Relaxed structures: Fm-3m Rh2P(110) on Pnma LaAsTe(100)

6 cells of Rh2P(110) on 3 of LaAsTe(100), with [001] along [011]; the film is strained by +4.7% and −3.1% in the plane and −0.2% along its normal. The learned potential PET-MAD placed the film on the substrate, for up to three pairs of terminations. DFT then relaxed up to 6 Å on each side of the interface, with the rest of the substrate held and the rest of the film rigid, and the same atoms of each slab alone.

The interface (36 As, 36 La, 36 P, 72 Rh and 36 Te atoms), relaxed in r2SCAN+rVV10:
216
Lattice="4.1834 10.3601 0 -12.5501 0 0 0 0 48" pbc="T T F"
La -7.327 6.822 6.877
La -3.144 6.822 6.877
La 1.04 6.822 6.877
Te -5.237 8.959 7.676
Te -1.054 8.959 7.676
Te 3.129 8.959 7.676
As -9.422 4.862 7.975
As -5.239 4.862 7.975
As -1.055 4.862 7.975
Te -11.498 1.614 9.381
Te -7.314 1.614 9.381
Te -3.131 1.614 9.381
As -7.326 5.607 9.403
As -3.143 5.607 9.403
As 1.041 5.607 9.403
La -7.332 8.918 10.375
La -3.149 8.918 10.375
La 1.035 8.918 10.375
La -9.408 3.507 10.788
La -5.225 3.507 10.788
La -1.042 3.507 10.788
Te -9.417 6.813 11.77
Te -5.234 6.813 11.77
Te -1.05 6.813 11.77
As -9.428 0.432 11.875
As -5.245 0.432 11.875
As -1.062 0.432 11.875
As -7.321 9.961 13.243
As -3.137 9.961 13.243
As 1.046 9.961 13.243
Te -7.321 3.619 13.274
Te -3.138 3.619 13.274
Te 1.046 3.619 13.274
La -7.321 6.795 14.309
La -3.138 6.795 14.309
La 1.046 6.795 14.309
La -9.413 1.615 14.73
La -5.229 1.615 14.73
La -1.046 1.615 14.73
As -9.413 4.78 15.796
As -5.229 4.78 15.796
As -1.046 4.78 15.796
Te -5.229 8.799 15.765
Te -1.046 8.799 15.765
Te 3.138 8.799 15.765
Te -11.504 1.561 17.224
Te -7.321 1.561 17.224
Te -3.137 1.561 17.224
As -7.321 5.58 17.192
As -3.138 5.58 17.192
As 1.046 5.58 17.192
La -7.321 8.745 18.258
La -3.137 8.745 18.258
La 1.046 8.745 18.258
La -9.413 3.565 18.679
La -5.229 3.565 18.679
La -1.046 3.565 18.679
As -9.413 0.4 19.745
As -5.229 0.4 19.745
As -1.046 0.4 19.745
Te -9.413 6.741 19.714
Te -5.229 6.741 19.714
Te -1.046 6.741 19.714
As -7.321 9.961 21.141
As -3.137 9.961 21.141
As 1.046 9.961 21.141
Te -7.321 3.619 21.173
Te -3.138 3.619 21.173
Te 1.046 3.619 21.173
La -7.321 6.795 22.207
La -3.138 6.795 22.207
La 1.046 6.795 22.207
La -9.413 1.615 22.628
La -5.229 1.615 22.628
La -1.046 1.615 22.628
As -9.413 4.78 23.694
As -5.229 4.78 23.694
As -1.046 4.78 23.694
Te -5.229 8.799 23.663
Te -1.046 8.799 23.663
Te 3.138 8.799 23.663
As -3.139 5.602 25.026
Te -7.265 1.52 25.067
As -7.32 5.58 25.132
As 1.228 5.596 25.135
Te -3.056 1.532 25.211
Te -11.627 1.66 25.283
La 0.885 8.51 26.156
La -7.371 8.739 26.175
La -3.2 8.666 26.226
La -9.269 3.49 26.528
La -5.137 3.508 26.545
La -0.998 4.073 26.543
Te -9.413 6.619 27.265
Te -5.288 6.622 27.49
As -9.522 0.322 27.584
As -5.316 0.312 27.599
As 2.683 10.249 27.769
Te -1.171 6.758 28.544
La 0.567 1.571 28.805
Te -7.214 3.711 28.975
As 0.6 9.431 28.975
As -3.253 9.999 29.015
Te -2.642 3.16 29.106
Te 1.707 4.408 29.323
As -8.421 9.076 29.459
Rh -8.82 1.601 29.626
La -5.558 8.367 30.116
La -5.433 1.559 30.333
Rh -0.745 7.013 31.365
Rh 0.499 9.629 31.401
Rh -12.053 0.23 31.471
P -9.871 0.861 31.49
Rh -10.95 2.885 31.463
Rh -1.931 4.475 31.505
Rh -8.818 8.007 31.547
Rh -3.556 10.172 31.516
Rh -2.785 1.902 31.571
Rh -6.45 3.887 31.58
Rh -9.9 5.446 31.554
P -0.607 2.417 31.749
P -4.173 4.262 31.709
P -7.662 5.98 31.703
P 1.512 7.503 31.669
P -1.623 9.056 31.685
Rh -5.345 6.326 31.758
Rh -5.633 0.251 33.416
Rh -9.084 2.007 33.374
P -1.303 5.858 33.408
Rh -2.565 8.03 33.439
Rh -5.924 9.78 33.383
P -3.367 0.686 33.474
P -6.855 2.474 33.483
Rh -4.609 2.856 33.459
Rh -0.098 3.758 33.509
P -10.364 4.166 33.493
Rh -8.125 4.631 33.55
Rh 0.945 6.313 33.531
P -4.823 7.669 33.542
Rh 2.01 8.907 33.528
P -8.255 9.332 33.515
Rh -1.087 1.102 33.564
Rh -3.542 5.457 33.56
Rh -7.107 7.255 33.565
Rh -11.895 0.256 35.426
P -9.634 0.722 35.396
Rh -7.365 1.149 35.386
Rh -2.89 2.008 35.425
Rh -10.856 2.854 35.397
Rh -6.35 3.739 35.427
Rh -5.299 6.341 35.435
Rh -0.825 7.182 35.409
Rh -4.27 8.941 35.426
P -1.995 9.336 35.428
Rh 0.269 9.78 35.427
P -0.596 2.431 35.462
P -4.072 4.153 35.457
Rh -1.798 4.585 35.451
Rh -9.877 5.464 35.459
P -7.589 5.903 35.47
P 1.455 7.63 35.458
Rh -8.81 8.045 35.472
Rh -5.672 0.276 37.372
P -3.391 0.71 37.361
Rh -1.11 1.143 37.372
Rh -9.158 2.003 37.372
P -6.878 2.437 37.361
Rh -4.597 2.87 37.372
Rh -0.094 3.73 37.372
P -10.364 4.163 37.361
Rh -8.083 4.596 37.372
Rh -3.58 5.457 37.372
P -1.3 5.89 37.361
Rh 0.981 6.323 37.372
Rh -7.066 7.183 37.372
P -4.786 7.617 37.361
Rh -2.505 8.05 37.372
Rh 1.998 8.91 37.372
P -8.272 9.344 37.361
Rh -5.991 9.776 37.372
Rh -11.943 0.285 39.274
P -9.668 0.712 39.33
Rh -7.391 1.133 39.275
Rh -2.879 2.012 39.274
P -0.604 2.439 39.33
Rh -10.877 2.86 39.275
Rh -6.365 3.738 39.274
P -4.09 4.166 39.33
Rh -1.813 4.587 39.275
Rh -9.852 5.465 39.274
P -7.576 5.892 39.33
Rh -5.299 6.313 39.275
Rh -0.788 7.192 39.274
P 1.488 7.619 39.33
Rh -8.785 8.04 39.275
Rh -4.274 8.918 39.274
P -1.998 9.346 39.33
Rh 0.279 9.767 39.275
Rh -5.671 0.299 41.18
P -3.389 0.714 41.15
Rh -1.106 1.128 41.182
Rh -9.157 2.026 41.18
P -6.875 2.441 41.15
Rh -4.592 2.855 41.182
Rh -0.093 3.752 41.18
P -10.361 4.167 41.15
Rh -8.078 4.582 41.182
Rh -3.579 5.479 41.18
P -1.297 5.894 41.15
Rh 0.986 6.308 41.182
Rh -7.065 7.206 41.18
P -4.784 7.62 41.15
Rh -2.5 8.035 41.182
Rh 1.999 8.932 41.18
P -8.27 9.347 41.15
Rh -5.987 9.762 41.182

The strained slab of Fm-3m Rh2P(110) alone (36 P and 72 Rh atoms), relaxed in r2SCAN+rVV10:
108
Lattice="4.1834 10.3601 0 -12.5501 0 0 0 0 23.04" pbc="T T F"
Rh -11.987 0.296 6.734
P -9.708 0.704 6.736
Rh -7.429 1.112 6.734
Rh -2.923 2.022 6.734
P -0.644 2.43 6.736
Rh -10.915 2.839 6.734
Rh -6.41 3.749 6.734
P -4.13 4.157 6.736
Rh -1.851 4.565 6.734
Rh -9.895 5.476 6.734
P -7.616 5.884 6.736
Rh -5.337 6.292 6.734
Rh -0.831 7.202 6.734
P 1.448 7.611 6.735
Rh -8.823 8.018 6.734
Rh -4.317 8.929 6.734
P -2.038 9.336 6.736
Rh 0.241 9.745 6.734
Rh -5.707 0.273 8.635
P -3.434 0.703 8.583
Rh -1.159 1.132 8.635
Rh -9.194 2 8.635
P -6.92 2.43 8.582
Rh -4.646 2.859 8.635
Rh -0.13 3.727 8.635
P -10.406 4.157 8.582
Rh -8.132 4.586 8.635
Rh -3.616 5.453 8.635
P -1.342 5.883 8.582
Rh 0.932 6.312 8.634
Rh -7.102 7.18 8.635
P -4.828 7.61 8.582
Rh -2.554 8.039 8.635
Rh 1.962 8.907 8.635
P -8.314 9.337 8.582
Rh -6.04 9.766 8.635
Rh -11.99 0.267 10.55
Rh -7.429 1.135 10.549
Rh -2.926 1.994 10.549
Rh -10.915 2.862 10.549
Rh -6.412 3.721 10.55
Rh -1.851 4.589 10.549
Rh -9.899 5.448 10.55
Rh -5.337 6.315 10.549
Rh -0.834 7.174 10.55
Rh -8.823 8.042 10.549
Rh -4.321 8.901 10.55
Rh 0.241 9.769 10.549
P -9.71 0.702 10.552
P -0.646 2.429 10.552
P -4.132 4.155 10.552
P -7.618 5.882 10.552
P 1.446 7.609 10.552
P -2.04 9.336 10.552
Rh -5.715 0.268 12.486
P -3.435 0.702 12.475
Rh -1.154 1.134 12.486
Rh -9.201 1.995 12.486
P -6.921 2.428 12.475
Rh -4.64 2.861 12.486
Rh -0.137 3.721 12.486
P -10.408 4.155 12.475
Rh -8.126 4.588 12.486
Rh -3.624 5.448 12.486
P -1.344 5.882 12.475
Rh 0.938 6.314 12.486
Rh -7.11 7.175 12.486
P -4.83 7.608 12.475
Rh -2.549 8.041 12.486
Rh 1.954 8.901 12.486
P -8.316 9.335 12.475
Rh -6.035 9.768 12.486
Rh -11.987 0.277 14.388
P -9.712 0.704 14.444
Rh -7.434 1.125 14.389
Rh -2.923 2.003 14.388
P -0.648 2.43 14.444
Rh -10.92 2.852 14.389
Rh -6.409 3.73 14.388
P -4.134 4.157 14.444
Rh -1.856 4.578 14.389
Rh -9.895 5.457 14.388
P -7.62 5.884 14.444
Rh -5.343 6.305 14.389
Rh -0.831 7.183 14.388
P 1.444 7.611 14.444
Rh -8.829 8.032 14.389
Rh -4.317 8.91 14.388
P -2.042 9.337 14.444
Rh 0.235 9.758 14.389
Rh -5.715 0.29 16.294
P -3.433 0.705 16.264
Rh -1.15 1.12 16.296
Rh -9.201 2.017 16.294
P -6.919 2.432 16.264
Rh -4.636 2.846 16.296
Rh -0.137 3.744 16.294
P -10.405 4.159 16.264
Rh -8.122 4.573 16.296
Rh -3.623 5.471 16.294
P -1.341 5.885 16.264
Rh 0.942 6.3 16.296
Rh -7.109 7.197 16.294
P -4.827 7.612 16.264
Rh -2.544 8.027 16.296
Rh 1.955 8.924 16.294
P -8.313 9.339 16.264
Rh -6.03 9.753 16.296
